Relaxed crystal structures

MgCd3S4 (P-43m), relaxed in r2SCANh:
{"group": "P-43m", "cell": {"a": 5.814}, "sites": [["Mg", "1a", 0, 0, 0], ["Cd", "3c", 0, 0.5, 0.5], ["S", "4e", 0.2434, 0.2434, 0.2434]]}
